Relaxed structures: R-3m SrCN2(01-12) on Fd-3m Ge(110)

1 cell of SrCN2(01-12) on 1 of Ge(110), with [2-1-10] along [1-10]; the film is strained by +2.3% and +1.2% in the plane and +0.6% along its normal. The learned potential PET-MAD placed the film on the substrate, for up to three pairs of terminations. DFT then relaxed up to 6 Å on each side of the interface, with the rest of the substrate held and the rest of the film rigid, and the same atoms of each slab alone.

The interface (6 C, 22 Ge, 2 H, 12 N and 6 Sr atoms), relaxed in r2SCAN+rVV10:
48
Lattice="4.0008 0 0 0 5.658 0 0 0 53.76" pbc="T T F"
H 0.011 1.942 7.125
H 2.002 5.136 7.122
Ge 0.004 2.852 8.367
Ge 2.004 4.229 8.367
Ge 2.004 0.001 10.339
Ge 0.004 1.418 10.338
Ge 0.002 2.829 12.341
Ge 2.003 4.246 12.34
Ge 2 0 14.341
Ge 0 1.415 14.341
Ge 0 2.829 16.342
Ge 2 4.244 16.342
Ge 2 0 18.342
Ge 0 1.415 18.342
Ge 0 2.829 20.343
Ge 2 4.244 20.343
Ge 2 0 22.343
Ge 0 1.415 22.343
Ge 4 2.835 24.325
Ge 1.999 4.247 24.367
Ge 3.999 1.444 26.318
Ge 1.999 0.04 26.377
Ge 1.998 4.023 28.198
Ge 3.998 2.621 28.44
N 1.997 4.695 30.319
Sr 3.997 0.695 30.883
C 1.997 3.602 30.929
N 1.996 2.518 31.477
N 3.995 0.554 33.51
Sr 1.995 2.248 34.026
C 3.995 5.084 34.012
N 3.995 3.958 34.512
N 1.994 2.016 36.575
C 1.995 0.924 37.137
Sr 3.995 3.752 37.136
N 1.997 5.489 37.699
N 3.995 3.46 39.712
C 3.996 2.367 40.274
Sr 1.994 5.195 40.273
N 3.997 1.274 40.836
N 1.991 5.023 42.913
C 1.99 3.865 43.329
Sr 3.992 1.026 43.424
N 1.992 2.71 43.746
N 3.99 1.128 46.107
Sr 1.989 2.8 46.309
C 3.989 5.574 46.367
N 3.988 4.372 46.577

The strained slab of R-3m SrCN2(01-12) alone (6 C, 12 N and 6 Sr atoms), relaxed in r2SCAN+rVV10:
24
Lattice="4.0008 0 0 0 5.658 0 0 0 28.8" pbc="T T F"
N 1.988 4.608 6.564
Sr 3.989 0.521 6.821
C 1.988 3.404 6.777
N 1.988 2.189 7.023
N 3.988 0.636 9.378
Sr 1.988 2.318 9.702
C 3.988 5.137 9.798
N 3.988 3.976 10.209
N 1.988 2.062 12.274
C 1.989 0.969 12.837
Sr 3.988 3.797 12.836
N 1.99 5.534 13.399
N 3.988 3.505 15.412
C 3.989 2.412 15.974
Sr 1.988 5.241 15.973
N 3.991 1.32 16.536
N 1.985 5.068 18.613
C 1.984 3.911 19.029
Sr 3.986 1.071 19.124
N 1.985 2.756 19.446
N 3.984 1.173 21.807
Sr 1.983 2.846 22.009
C 3.983 5.619 22.067
N 3.982 4.417 22.277
